Relaxed structures: Al3Pb on amorphous HfO2

The learned potential PET-MAD made the oxide and the electrode by melting and quenching. DFT then relaxed the atoms toward forces of 0.1 eV/Å.

A periodic stack of oxide and electrode (Al46Hf42O84Pb15), relaxed in r2SCAN:
187
Lattice="10.5 0 0 0 10.5 0 0 0 26.9698" pbc="T T T"
O 8.662 3.022 0.175
Hf 3.788 5.76 0.237
Hf 5.262 0.09 0.353
O 1.051 2.157 0.873
O 6.864 9.172 0.893
Hf 6.791 7.043 1.017
O 0.076 7.757 1.104
O 0.459 4.615 1.529
O 8.911 0.738 1.619
O 3.282 4.274 1.637
O 5.341 5.805 1.627
O 1.707 10.012 1.696
O 2.853 6.844 1.778
O 4.459 9.43 1.802
Hf 10.241 9.619 1.972
O 5.922 1.093 2.073
O 8.566 6.52 2.207
Hf 1.799 3.249 2.441
Hf 0.038 6.269 2.508
Hf 2.916 8.712 2.801
O 6.477 7.641 2.964
Hf 6.596 9.645 2.968
Hf 4.057 5.483 3.253
O 8.653 9.009 3.27
O 2.781 1.744 3.428
Hf 8.924 1.874 3.373
O 0.949 7.86 3.512
Hf 4.8 1.784 3.573
O 5.23 3.766 3.557
O 10.363 0.25 3.731
O 0.23 2.9 3.724
O 2.28 4.693 4.005
O 7.927 3.428 4.116
O 4.027 7.439 4.074
Hf 8.17 7.167 4.192
O 5.052 10.365 4.216
O 7.606 0.604 4.253
O 9.712 5.685 4.322
O 2.272 9.743 4.61
Hf 1.33 1.1 4.943
O 6.818 6.063 5.157
O 6.866 8.744 5.245
Hf 6.27 4.031 5.39
O 4.484 5.279 5.389
Hf 9.001 10.089 5.421
O 9.675 1.766 5.521
O 5.596 2.044 5.474
Hf 9.614 3.922 5.483
O 9.577 8.129 5.539
Hf 1.135 8.261 5.543
Hf 5.223 7.31 5.718
Hf 5.916 0.067 6.096
O 2.391 2.463 6.054
Hf 2.487 4.741 6.107
O 2.175 6.704 6.082
O 0.467 10.183 6.364
O 4.554 9.083 6.521
O 0.604 4.447 6.592
O 7.997 4.13 6.655
O 7.811 0.045 6.978
Al 2.788 2.005 7.785
Al 3.71 9.03 8.141
Al 1.174 10.402 8.124
Al 7.314 4.626 8.266
Al 4.734 3.801 8.385
Al 4.952 6.497 8.593
Pb 7.946 7.43 8.668
Al 7.656 0.291 8.776
Al 5.033 1.022 8.814
Pb 9.888 2.314 8.913
Pb 0.9 7.582 8.869
Al 5.684 9.111 9.892
Al 6.993 2.642 10.053
Al 10.024 10.027 10.195
Pb 2.158 3.289 10.54
Al 9.04 4.787 10.456
Al 3.411 7.453 10.666
Al 6.312 6.626 11.057
Al 4.953 4.066 11.188
Al 1.126 6.018 11.359
Pb 2.327 10.391 11.501
Al 5.115 1.058 11.62
Al 7.637 10.483 11.649
Al 9.26 2.426 11.922
Pb 9.1 7.604 11.873
Al 7.353 4.405 12.538
Al 5.208 8.805 12.512
Al 10.076 0.017 12.876
Al 2.705 4.652 13.171
Al 1.301 2.194 13.33
Al 5.028 6.112 13.28
Al 2.478 7.631 13.312
Pb 4.993 2.976 14.312
Pb 10.303 4.965 14.256
Pb 7.057 9.923 14.637
Pb 3.422 0.183 14.718
Pb 8.219 2.449 14.887
Pb 10.029 8.307 14.964
Pb 7.35 6.326 15.214
Al 4.828 8.082 15.259
Al 0.285 0.805 15.52
Al 3.439 5.806 15.574
Al 1.775 3.237 15.834
Al 2.211 8.291 16.134
Al 1.039 5.965 16.989
Al 4.232 3.598 17.272
Al 5.299 6.093 17.742
Pb 6.578 8.955 17.658
Al 10.25 2.579 17.784
Pb 7.405 3.566 17.869
Al 3.413 9.9 17.929
Al 5.491 1.233 18.002
Al 9.666 7.854 17.999
Al 0.592 10.286 18.096
Al 2.297 2.013 18.251
Al 8.475 0.462 18.368
Al 9.995 5.113 18.831
Al 2.892 5.44 18.908
Al 7.597 6.413 18.99
Al 1.756 7.942 19.059
Al 4.487 7.929 19.626
O 5.441 1.44 19.919
O 8.25 0.148 20.203
Hf 4.212 3.018 20.159
O 0.059 4.972 20.6
O 2.885 4.704 20.682
O 5.6 8.995 20.702
Hf 1.194 3.274 20.832
O 7.468 6.672 20.823
O 4.745 6.776 21.009
Hf 6.448 0.246 21.135
Hf 10.099 10.492 21.076
O 10.245 2.001 21.369
O 2.926 2.138 21.492
O 5.32 4.04 21.67
Hf 9.206 6.008 21.695
O 1.543 10.138 21.68
O 9.86 8.48 21.845
Hf 6.268 7.669 22.156
Hf 3.931 5.532 22.327
O 7.254 1.632 22.418
O 8.578 4.179 22.355
Hf 1.383 8.224 22.483
O 4.986 0.49 22.678
Hf 3.028 0.524 22.782
O 2.213 6.411 22.811
O 7.091 9.477 22.844
Hf 6.77 3.486 22.911
O 0.969 3.545 22.95
O 9.656 0.328 23.093
O 7.951 7.059 23.325
O 3.111 9.004 23.326
Hf 9.772 2.407 23.445
O 10.312 6.218 23.372
O 4.965 6.977 23.576
Hf 8.982 8.942 23.823
O 3.394 4.326 23.889
O 0.545 8.713 24.226
Hf 6.486 0.648 24.273
Hf 1.379 5.094 24.26
O 5.492 2.535 24.387
O 7.024 4.743 24.46
O 2.556 1.275 24.562
O 8.007 2.305 24.63
O 9.861 4.095 24.791
Hf 8.746 5.923 24.95
Hf 3.981 8.185 25.047
O 8.078 10.195 25.146
Hf 3.693 2.899 25.33
O 5.172 9.87 25.334
O 0.015 1.734 25.525
O 2.583 6.682 25.626
O 9.121 7.809 25.561
O 2.012 3.91 25.947
O 0.201 5.869 26.024
Hf 6.896 3.6 26.112
O 2.424 9.203 26.125
Hf 0.678 7.9 26.154
Hf 8.805 0.992 26.526
O 6.639 1.393 26.459
O 4.92 4.1 26.46
O 5.083 7.24 26.527
Hf 1.703 0.581 26.566
Hf 0.074 3.681 26.708
O 7.645 5.549 26.707
O 10.368 10.005 26.829
O 3.649 1.338 26.9

A periodic stack of oxide and electrode (Al46Hf42O84Pb15), relaxed in r2SCAN:
187
Lattice="10.5 0 0 0 10.5 0 0 0 26.8769" pbc="T T T"
O 6.489 8.953 0.101
Hf 7.376 0.268 0.236
Hf 5.171 3.309 0.186
O 9.131 8.166 0.34
O 4.364 1.369 0.381
O 6.935 2.204 0.621
O 0.801 5.749 0.793
Hf 2.334 7.405 0.88
O 3.596 9.127 1.046
O 9.025 0.092 1.447
O 9.342 3.216 1.491
O 3.616 3.573 1.518
O 2.105 1.058 1.751
Hf 0.037 1.495 1.832
O 6.7 6.933 1.776
Hf 5.321 8.501 1.819
O 3.967 6.718 1.944
O 5.878 4.162 1.979
O 6.187 10.413 2.012
Hf 3.855 1.669 2.35
Hf 9.837 8.707 2.385
Hf 7.47 3.045 2.526
Hf 10.334 4.841 2.471
O 1.296 7.938 2.472
O 9.405 6.673 2.595
Hf 4.075 4.993 2.998
O 1.881 5.232 3.097
O 0.514 2.998 3.281
O 8.065 8.714 3.297
O 0.22 0.148 3.411
O 8.285 4.64 3.427
Hf 7.572 6.58 3.629
O 8.376 1.545 3.658
O 5.808 1.871 3.665
O 3.559 0.364 3.912
O 5.558 8.687 3.905
Hf 7.046 10.418 3.859
O 3.508 3.034 4.011
O 5.675 5.653 4.166
Hf 1.5 6.872 4.524
O 0.147 8.44 4.486
Hf 1.768 10.146 4.742
Hf 1.687 3.708 4.806
O 0.172 5.201 4.81
O 2.875 8.364 4.952
O 3.217 5.432 5.104
Hf 9.789 1.315 5.199
Hf 4.534 1.642 5.319
O 1.391 1.715 5.254
O 8.576 6.912 5.36
O 8.477 10.129 5.488
O 5.971 0.136 5.643
Hf 4.644 8.917 5.728
O 9.278 3.084 5.957
Hf 5.174 5.282 6.138
O 3.425 0.093 6.34
O 7.091 4.831 6.337
Hf 9.022 5.078 6.339
O 0.469 10.177 6.322
Hf 9.604 8.442 6.354
O 4.703 3.256 6.479
O 0.828 7.171 6.503
O 5.555 7.288 6.496
Al 7.411 0.077 7.024
Al 8.806 2.234 7.707
Al 6.785 7.929 7.78
Al 0.43 0.637 7.925
Pb 1.421 3.834 8.031
Al 3.309 0.429 8.206
Al 4.211 2.969 8.296
Al 1.235 7.062 8.258
Al 9.033 6.943 8.871
Al 3.519 5.644 8.972
Al 3.651 8.302 8.999
Al 5.791 10.151 9.109
Al 9.403 4.317 9.246
Al 9.01 9.785 9.195
Pb 6.372 4.503 9.341
Al 1.382 9.562 9.757
Al 2.233 2.162 10.425
Al 7.063 8.047 10.396
Pb 8.244 1.791 10.807
Al 4.09 4.253 11.278
Pb 5.061 1.515 11.436
Al 8.886 6.019 11.486
Pb 1.595 6.195 11.473
Al 9.88 8.685 11.525
Al 10.43 3.518 11.644
Al 0.506 0.745 11.918
Al 6.075 6.026 11.872
Pb 4.381 8.678 11.861
Pb 7.511 9.56 12.952
Al 2.236 3.582 13.094
Al 1.495 8.728 13.227
Al 3.926 5.966 13.468
Al 9.221 4.578 13.791
Al 9.576 7.532 13.964
Pb 2.51 0.807 14.178
Al 6.377 4.757 14.187
Pb 9.358 1.094 14.596
Pb 5.731 1.885 14.609
Pb 5.069 9.259 15.266
Al 3.963 4.025 15.429
Al 2.68 7.455 15.405
Pb 1.054 4.96 15.573
Al 8.155 6.154 15.728
Al 0.483 9.174 15.806
Al 8.127 8.986 15.928
Al 5.423 6.51 16.036
Al 8.374 3.361 16.088
Al 6.936 1.044 17.121
Pb 1.764 1.489 17.214
Al 3.457 5.611 17.646
Al 9.618 5.125 17.814
Al 2.158 8.49 17.93
Pb 5.973 3.906 17.951
Al 9.284 1.824 18.122
Al 10.012 7.796 18.064
Al 7.402 6.895 18.192
Pb 4.453 10.495 18.154
Al 8.024 9.618 18.663
Al 4.765 7.653 18.8
Al 0.219 10.183 18.994
Al 1.38 6.006 19.087
O 9.015 2.479 19.819
Hf 8.304 4.798 20.332
O 7.191 9.973 20.252
O 1.721 2.33 20.363
O 5.253 2.33 20.495
Hf 7.278 1.566 20.615
O 4.626 7.769 20.66
O 0.295 0.07 20.816
Hf 3.443 1.474 20.77
O 4.72 5.109 20.915
O 1.827 5.888 20.871
O 7.497 6.366 21.113
Hf 0.005 2.275 21.311
O 10.078 4.362 21.325
Hf 5.477 9.514 21.345
O 7.238 3.533 21.441
O 9.76 7.475 21.7
O 3.689 10.269 21.674
Hf 3.591 6.436 21.784
Hf 5.301 3.691 22.127
O 8.769 1.361 22.169
O 6.285 0.758 22.292
Hf 0.153 9.202 22.264
Hf 0.353 5.92 22.388
O 3.641 2.48 22.544
O 1.714 7.833 22.58
Hf 7.891 7.265 22.838
O 6.219 8.575 22.975
O 0.837 2.3 23.155
O 3.829 4.853 23.224
O 8.927 9.128 23.303
O 9.013 5.592 23.458
O 6.378 5.693 23.637
O 4.024 7.374 23.73
Hf 7.498 1.275 23.825
O 1.384 5.03 23.825
O 6.38 2.984 23.956
Hf 2.533 3.267 24.08
O 0.727 9.871 24.156
O 8.855 2.724 24.599
Hf 7.767 4.439 24.6
Hf 2.247 8.168 24.568
O 0.24 7.25 24.69
Hf 4.678 5.688 24.901
Hf 5.562 8.865 24.934
Hf 0.117 1.657 25.007
O 7.782 7.817 25
O 2.36 1.511 25.128
O 6.366 0.225 25.185
O 3.673 9.532 25.208
Hf 9.642 8.87 25.318
O 8.87 0.329 25.463
O 3.888 3.904 25.587
O 0.76 3.468 25.657
Hf 0.425 5.422 25.746
O 2.61 6.525 25.831
O 6.341 4.838 26.134
O 8.875 5.429 26.14
O 5.394 7.162 26.059
O 1.437 8.863 26.5
Hf 2.594 0.241 26.665
O 0.557 0.901 26.823
Hf 7.457 6.868 26.775

A periodic stack of oxide and electrode (Al46Hf42O84Pb15), relaxed in r2SCAN:
187
Lattice="10.5 0 0 0 10.5 0 0 0 26.8856" pbc="T T T"
O 6.168 0.982 0.004
Hf 2.567 10.079 0.052
O 0.88 0.663 0.171
Hf 0.948 4.326 0.427
O 7.59 3.017 0.724
Hf 5.836 9.605 0.792
O 9.44 6.158 1.108
O 6.874 5.52 1.169
O 4.518 2.877 1.342
O 10.052 3.19 1.305
O 1.638 6.19 1.316
O 3.86 0.156 1.55
Hf 9.947 0.948 1.548
O 7.242 8.059 1.469
O 4.191 6.361 1.6
O 1.92 9.002 1.723
O 9.685 9.338 1.713
Hf 6.293 1.933 1.866
O 7.201 0.103 2.042
O 2.25 3.883 2.022
Hf 0.278 7.662 1.973
Hf 8.448 4.423 2.066
O 5.106 8.661 2.48
O 1.159 1.257 2.595
Hf 5.991 6.76 2.603
Hf 3.14 2.202 2.937
O 7.745 2.681 3.197
Hf 2.964 5.543 3.155
Hf 3.359 9.251 3.169
Hf 8.152 9.352 3.297
O 5.047 1.462 3.466
O 9.456 0.492 3.629
O 7.026 5.22 3.615
O 2.184 7.555 3.638
O 9.624 4.875 3.689
O 9.894 7.607 3.803
O 4.033 3.859 4.103
O 7.239 7.746 4.061
O 2.878 0.418 4.192
O 4.677 6.329 4.261
Hf 0.787 0.825 4.581
O 1.771 2.703 4.627
O 7.104 0.098 4.665
O 1.748 5.32 4.77
Hf 8.436 6.293 4.909
Hf 8.024 1.853 5.027
O 4.506 9.127 5.05
Hf 5.925 4.474 5.225
Hf 5.036 0.633 5.336
Hf 0.098 4.073 5.366
Hf 1.086 7.391 5.412
O 9.981 2.123 5.488
O 0.719 9.498 5.518
O 6.177 2.504 5.569
O 8.18 4.178 5.723
Hf 3.056 3.485 6.086
O 10.192 6.004 6.068
O 6.61 6.28 6.12
Hf 4.826 7.476 6.129
O 3.772 1.733 6.388
O 2.802 7.323 6.476
O 4.48 4.857 6.667
Al 9.951 9.326 7.012
O 1.391 3.83 7.059
Pb 7.01 9.761 7.493
Al 8.317 4.066 7.628
Al 9.751 6.721 7.792
Al 7.13 6.397 8.033
Al 2.633 7.318 8.366
Al 0.262 3.564 8.45
Al 4.544 5.333 8.574
Al 0.243 0.813 8.761
Al 8.055 1.763 8.77
Pb 3.298 10.307 8.811
Al 5.208 7.931 9.234
Al 0.496 8.724 9.438
Pb 3.688 2.938 9.867
Al 8.397 7.888 10.118
Pb 0.588 5.875 10.255
Al 6.898 10.287 10.281
Al 8.489 3.866 10.559
Al 6.571 5.79 10.808
Al 6.292 2.401 10.905
Al 0.771 2.582 10.931
Al 9.457 0.238 11.093
Al 4.68 0.142 11.648
Pb 3.757 6.756 11.628
Pb 1.78 9.977 11.722
Al 6.544 8.413 12.151
Al 10.079 4.191 12.73
Al 2.832 3.659 12.788
Al 7.395 0.506 13.145
Al 9.335 8.916 13.115
Al 7.609 3.298 13.293
Al 8.093 6.174 13.274
Al 5.298 4.875 13.427
Al 5.034 2.037 13.748
Pb 0.75 6.672 13.69
Al 9.914 1.764 14.019
Pb 4.147 9.005 14.103
Al 2.271 1.452 14.284
Al 7.171 8.366 14.773
Al 0.973 9.643 14.751
Al 0.987 3.826 15.027
Al 8.835 10.274 15.623
Al 6.047 0.351 15.661
Al 6.717 5.758 15.683
Pb 3.642 5.985 15.669
Al 10.498 6.129 16.409
Al 9.881 2.13 16.773
Pb 5.478 3.26 17.024
Al 5.809 8.157 17.008
Al 1.685 8.554 17.082
Pb 2.189 1.267 17.224
Al 1.315 4.026 17.695
Pb 8.477 4.404 17.773
Pb 8.731 8.019 17.788
Pb 4.799 0.122 18.235
Pb 7.901 0.825 18.284
Al 0.11 10.238 18.463
Al 3.707 4.831 18.558
Al 6.202 6.096 18.597
Al 1.45 6.432 18.567
Al 3.8 7.665 18.552
O 3.962 4.229 20.283
O 0.791 6.718 20.251
O 0.566 10.202 20.298
O 3.78 8.064 20.374
O 6.484 6.286 20.566
O 1.183 2.917 20.781
O 6.351 2.732 20.981
O 9.328 4.669 20.963
Hf 0.778 4.792 21.116
Hf 4.264 6.165 21.146
Hf 0.391 8.373 21.24
Hf 7.458 4.516 21.339
O 8.946 8.515 21.409
O 6.246 9.933 21.527
Hf 0.546 1.3 21.581
Hf 4.174 9.633 21.579
O 3.324 1.06 21.693
O 9.121 1.38 21.832
Hf 4.463 2.96 21.761
Hf 7.14 7.983 21.781
O 2.584 5.589 22.179
Hf 7.152 1.301 22.306
O 2.007 9.082 22.37
O 5.318 4.789 22.493
O 5.072 7.594 22.531
O 7.811 6.039 22.887
O 0.169 7.338 23.14
O 5.292 1.708 23.157
O 7.534 3.4 23.17
O 0.438 4.626 23.178
O 1.272 1.585 23.432
O 4.327 9.806 23.65
O 7.142 8.598 23.68
O 3.353 3.307 23.769
Hf 3.33 1.114 23.879
Hf 2.234 4.999 24.121
O 7.565 0.732 24.228
Hf 6.493 4.862 24.208
Hf 9.62 5.874 24.209
Hf 1.401 8.512 24.277
O 10.25 9.935 24.32
Hf 5.261 8.225 24.512
O 3.017 7.043 24.578
O 2.139 10.274 24.921
Hf 8.431 9.557 25.013
Hf 0.299 1.37 25.218
O 9.456 2.759 25.212
O 8.145 5.148 25.443
O 5.867 6.452 25.369
O 9.106 7.587 25.412
O 5.835 3.413 25.465
O 0.681 5.528 25.539
Hf 7.615 2.183 25.742
O 3.725 1.245 25.892
O 1.686 2.965 26.039
O 3.204 4.981 26.13
O 6.76 8.792 26.064
Hf 4.033 3.116 26.328
O 1.545 8.236 26.339
O 8.913 0.577 26.466
O 4.228 8.659 26.495
Hf 7.674 6.803 26.693
Hf 3.051 6.89 26.786

A periodic stack of oxide and electrode (Al46Hf42O84Pb15), relaxed in r2SCAN:
187
Lattice="10.5 0 0 0 10.5 0 0 0 27.0432" pbc="T T T"
Hf 6.003 4.335 0.013
O 9.296 8.428 0.185
O 4.79 0.293 0.264
Hf 3.32 1.943 0.318
Hf 3.333 7.179 0.414
O 1.339 1.47 0.649
Hf 7.556 7.206 0.751
O 8.957 3.052 0.919
O 9.319 6.069 1.163
O 7.366 10.159 1.208
O 5.802 2.791 1.428
O 1.579 6.448 1.403
O 6.943 5.368 1.735
O 4.093 5.737 1.666
O 5.79 7.784 1.696
O 3.34 8.8 1.657
Hf 7.574 1.752 1.777
O 3.183 3.397 1.775
O 0.83 9.594 1.803
Hf 5.255 9.808 1.917
Hf 9.372 9.493 2.156
O 3.529 0.906 2.335
Hf 9.132 4.507 2.378
O 0.54 3.765 2.569
Hf 2.304 5.054 2.686
O 8.242 7.894 2.691
O 8.976 0.754 2.966
O 6.085 0.91 3.116
Hf 5.52 6.007 3.07
Hf 4.546 2.601 3.24
O 7.87 3.138 3.188
Hf 2.329 9.987 3.156
O 4.545 9.52 3.886
O 5.711 4.22 3.988
O 1.214 0.899 4.133
O 3.58 6.248 4.143
O 9.903 9.122 4.24
O 2.95 3.696 4.261
O 8.685 5.383 4.323
Hf 1.021 2.829 4.391
O 1.032 5.297 4.406
O 6.099 7.23 4.603
Hf 8.1 7.811 4.663
O 2.231 8.747 4.857
Hf 9.125 0.588 5.013
O 4.384 1.675 4.982
O 9.652 2.623 5.007
O 7.529 9.644 5.08
Hf 5.751 0.345 5.194
Hf 7.517 3.627 5.156
Hf 4.185 8.003 5.26
O 7.365 1.624 5.454
Hf 2.747 5.204 5.902
Hf 10.168 5.387 5.983
O 9.405 7.3 6.111
Hf 0.607 8.51 6.098
O 1.219 3.757 6.33
O 1.301 6.58 6.522
O 5.005 9.393 6.486
O 10.088 10.308 6.639
O 3.921 6.697 6.748
O 8.573 4.363 6.752
Pb 5.328 3.675 7.314
Al 1.207 2.891 8.02
Al 10.117 0.806 8.249
Al 4.799 9.618 8.301
Al 8.818 3.613 8.425
Al 3.834 1.648 8.621
Al 3.988 6.883 8.596
Al 6.989 1.672 8.699
Pb 1.982 9.107 8.788
Pb 6.677 7.5 9.163
Al 3.175 4.369 9.254
Al 0.369 4.909 9.558
Pb 9.82 7.706 9.63
Al 6.278 4.534 9.875
Al 8.631 0.067 10.383
Al 5.704 0.233 10.565
Al 10.233 2.364 10.742
Al 2.222 6.792 10.724
Pb 2.371 0.685 11.098
Al 4.484 2.876 11.11
Al 8.773 4.716 11.261
Al 7.357 2.354 11.453
Al 4.488 8.421 11.594
Al 1.981 4.026 11.762
Al 6.595 6.409 11.951
Al 7.087 9.109 12.302
Al 4.061 5.678 12.456
Al 9.3 7.094 12.472
Pb 10.156 9.897 13.038
Al 1.305 6.429 13.545
Al 2.687 8.951 13.554
Pb 0.231 2.522 13.769
Pb 3.77 1.574 13.931
Al 9.207 4.949 14.125
Pb 7.363 1.023 14.155
Pb 6.376 4.118 14.273
Al 5.304 9.381 14.441
Al 2.905 4.33 14.51
Al 6.975 7.145 14.591
Al 4.145 6.86 15.022
Al 9.657 7.47 15.191
Al 1.755 7.748 16.048
Al 2.547 10.357 16.04
Al 0.711 5.14 16.119
Al 8.983 3.492 16.523
Al 7.658 8.993 16.477
Al 0.57 1.706 16.576
Al 10.336 9.62 16.705
Al 6.126 5.639 16.919
Al 6.376 2.942 17.273
Pb 3.543 3.926 17.417
Pb 5.292 0.154 17.467
Al 8.446 0.933 17.673
Al 10 6.85 17.928
Pb 4.05 7.556 18.103
Al 0.384 3.665 18.516
Pb 2.414 1.091 18.772
Al 8.137 4.51 18.817
Pb 7.317 7.37 18.764
Al 1.275 8.761 18.757
Al 1.819 5.96 18.911
O 8.715 1.161 19.462
O 0.277 9.042 20.31
Hf 10.417 0.495 20.511
O 7.925 4 20.554
O 1.815 5.796 20.769
O 5.793 2.008 21.029
Hf 7.727 2.045 21.072
O 3.236 3.882 21.147
Hf 0.21 7.148 21.139
O 3.853 7.7 21.211
O 6.248 9.465 21.354
O 5.792 5.521 21.455
Hf 1.149 3.837 21.617
O 3.361 0.397 21.749
O 10.041 2.369 21.712
Hf 3.922 5.805 21.718
O 8.746 7.516 21.686
O 8.694 0.124 21.751
Hf 7.735 5.653 21.94
Hf 4.115 2.31 21.99
O 10.082 5.246 22.022
Hf 4.454 9.275 22.123
O 0.669 0.207 22.443
Hf 7.611 8.936 22.62
O 1.207 7.723 22.659
O 2.158 2.45 22.973
O 7.62 1.974 23.165
Hf 9.597 1.103 23.447
O 6.969 7.039 23.352
O 4.728 3.652 23.513
O 8.117 4.729 23.611
O 1.594 4.847 23.595
Hf 2.21 0.576 23.676
O 3.829 6.356 23.716
O 5.692 9.019 23.849
O 4.5 1.084 23.904
O 3.087 9.196 23.859
Hf 10.002 4.891 24.183
O 8.618 9.875 24.229
Hf 2.065 7.401 24.35
Hf 6.16 2.422 24.49
O 9.926 2.804 24.626
O 10.438 6.8 24.83
O 0.504 0.505 24.931
Hf 3.222 4.376 24.948
Hf 5.794 7.024 24.962
Hf 4.71 10.08 25.366
O 6.551 0.667 25.51
O 2.803 0.379 25.848
O 7.151 3.326 25.902
O 4.245 8.124 25.929
O 2.041 3.152 26.049
O 4.687 5.519 26.003
O 2.256 6 25.975
O 4.563 3.009 26.074
Hf 8.031 9.973 26.136
O 6.775 8.437 26.207
O 10.357 4.693 26.28
O 7.083 5.999 26.255
O 1.566 8.307 26.332
Hf 0.025 2.705 26.559
Hf 0.241 6.615 26.837
Hf 0.987 10.223 26.751
O 9.526 0.577 27.029

A periodic stack of oxide and electrode (Al46Hf42O84Pb15), relaxed in r2SCAN:
187
Lattice="10.5 0 0 0 10.5 0 0 0 27.005" pbc="T T T"
Hf 6.098 3.421 0.012
Hf 2.238 4.211 0.127
Hf 4.552 9.924 0.051
Hf 1.221 0.841 0.323
O 7.927 4.656 0.612
Hf 10.418 8.135 0.625
Hf 7.901 0.661 0.786
O 5.824 1.478 0.897
O 9.806 1.46 0.864
O 0.132 4.152 1.091
O 1.263 9.562 1.238
O 9.046 9.448 1.386
O 1.464 7.142 1.571
O 6.864 6.775 1.709
O 4.034 9.036 1.826
O 5.702 4.098 1.909
O 2.436 4.838 1.942
O 6.652 9.706 1.859
O 1.582 1.927 2.007
O 9.544 6.872 1.989
O 7.837 2.401 2.204
Hf 9.969 2.64 2.569
Hf 7.429 4.99 2.621
Hf 8.038 8.204 2.709
Hf 0.773 5.576 2.804
Hf 2.314 8.564 2.794
Hf 5.71 2.324 2.916
O 4.148 0.918 2.968
O 9.306 4.458 3.32
Hf 5.3 9.767 3.358
Hf 2.47 1.859 3.808
O 1.654 10.245 3.761
O 1.117 3.475 3.922
O 9.445 1.387 4.051
O 7.84 6.4 4.103
O 1.474 7.149 4.082
O 6.458 0.883 4.171
O 4.191 3.079 4.15
O 9.263 8.94 4.184
O 3.944 8.57 4.334
O 6.867 3.745 4.42
O 6.668 8.621 4.352
Hf 0.089 10.442 5.015
O 0.231 5.357 5.293
Hf 7.792 1.788 5.41
Hf 8.707 5.189 5.421
O 1.295 1.537 5.528
O 5.212 5.849 5.643
Hf 4.961 3.908 5.829
Hf 8.066 8.693 5.862
O 9.218 3.208 6.006
Hf 4.647 7.674 5.987
Hf 0.937 3.516 6.123
Hf 1.004 7.151 6.115
O 8.576 0.1 6.173
O 0.394 9 6.305
O 2.986 3.531 6.367
O 6.129 2.361 6.535
O 9.031 6.989 6.493
O 2.866 7.229 6.594
O 6.287 8.615 6.909
Al 9.005 3.508 7.945
Pb 3.173 10.222 8.04
Al 3.064 2.653 8.058
Al 9.217 6.29 8.247
Al 6.553 2.485 8.308
Al 6.098 9.358 8.598
Al 0.623 2.117 8.948
Pb 1.509 5.49 8.888
Al 7.036 5.178 9.1
Al 4.622 4.215 9.38
Pb 0.335 8.49 9.46
Pb 8.494 0.593 9.573
Pb 4.287 7.277 9.669
Al 4.892 1.131 9.873
Al 7.774 7.705 10.07
Pb 9.541 4.12 10.756
Al 2.228 3.475 10.913
Pb 2.129 0.446 10.986
Al 6.65 3.123 11.099
Al 5.71 9.611 11.42
Al 2.093 7.739 11.729
Al 4.483 4.658 12.06
Al 7.158 5.681 12.092
Al 9.991 7.252 12.37
Al 5.015 7.277 12.596
Al 7.566 8.296 12.844
Al 1.675 5.251 12.916
Pb 4.951 1.763 13.005
Pb 8.8 0.48 13.111
Al 0.931 9.394 13.701
Pb 1.765 2.182 13.912
Pb 9.025 3.639 13.913
Al 5.147 9.631 14.128
Al 2.997 7.503 14.317
Al 8.271 6.457 14.663
Pb 5.645 4.462 14.94
Al 0.431 6.826 15.116
Al 6.731 1.499 15.273
Al 2.527 4.818 15.395
Al 7.815 9.467 15.469
Al 2.782 10.107 15.536
Al 5.772 7.385 15.569
Al 0.025 9.419 16.342
Al 5.345 10.065 16.839
Al 0.977 1.442 16.858
Al 7.771 3.398 16.998
Pb 0.005 4.265 17.008
Al 3.023 7.432 17.006
Al 3.729 1.807 17.13
Al 8.798 0.904 17.436
Al 8.081 7.575 17.424
Pb 3.722 4.59 18.079
Al 6.603 5.348 18.171
Pb 0.445 7.387 18.31
Al 2.91 9.853 18.309
Al 6.191 1.659 18.396
Al 5.284 7.829 18.353
Al 7.405 9.744 18.958
Al 0.193 10.431 19.137
Al 1.983 2.111 19.296
Al 10.429 3.674 19.685
O 7.167 5.226 19.95
O 5.965 1.862 20.217
Hf 7.362 7.181 20.334
O 9.046 3.109 20.788
O 0.043 5.081 20.833
O 7.484 9.812 20.829
O 2.839 1.694 20.88
Hf 6.99 3.485 21.004
O 0.226 10.058 20.973
O 9.225 7.606 21.177
Hf 2.359 10.193 21.22
O 2.351 8.068 21.328
Hf 0.67 6.909 21.503
O 4.334 9.652 21.611
O 5.975 7.111 21.704
Hf 5.807 0.571 21.828
Hf 3.34 3.324 22.065
O 5.271 4.058 22.056
O 2.499 5.224 22.097
Hf 9.085 9.527 22.15
Hf 4.179 7.618 22.315
O 7.169 2.12 22.529
Hf 9.775 4.024 22.47
O 7.826 4.731 22.642
O 0.953 2.888 22.719
O 4.442 1.607 22.969
O 0.294 8.339 23.175
O 0.151 5.769 23.279
O 6.949 10.351 23.314
O 1.959 0.154 23.351
O 9.443 0.586 23.451
O 4.456 5.862 23.727
O 8.371 8.357 23.666
Hf 6.206 4.934 23.851
O 2.648 7.33 23.919
O 4.911 8.522 23.944
O 3.054 3.452 24.105
Hf 0.567 1.524 24.162
Hf 2.143 5.332 24.153
Hf 7.732 1.533 24.412
O 9.379 2.902 24.354
Hf 9.593 7.077 24.568
Hf 1.727 9.019 24.638
O 6.653 6.839 24.685
O 5.995 3.031 24.814
Hf 6.775 8.979 24.782
Hf 4.191 1.909 24.992
O 8.641 5.361 25.34
O 5.398 0.31 25.386
Hf 4.41 7.064 25.425
O 0.762 4.845 25.622
O 0.564 10.387 25.61
O 0.614 7.67 25.735
O 7.855 10.451 25.867
O 0.986 2.458 26.02
O 3.257 8.719 26.049
O 3.032 5.715 26.051
O 5.689 5.269 26.157
Hf 9.579 3.832 26.322
O 8.673 7.805 26.305
O 7.877 2.435 26.367
O 3.116 0.781 26.493
O 5.778 8.247 26.55
O 4.012 3.197 26.681
Hf 7.278 6.434 26.73
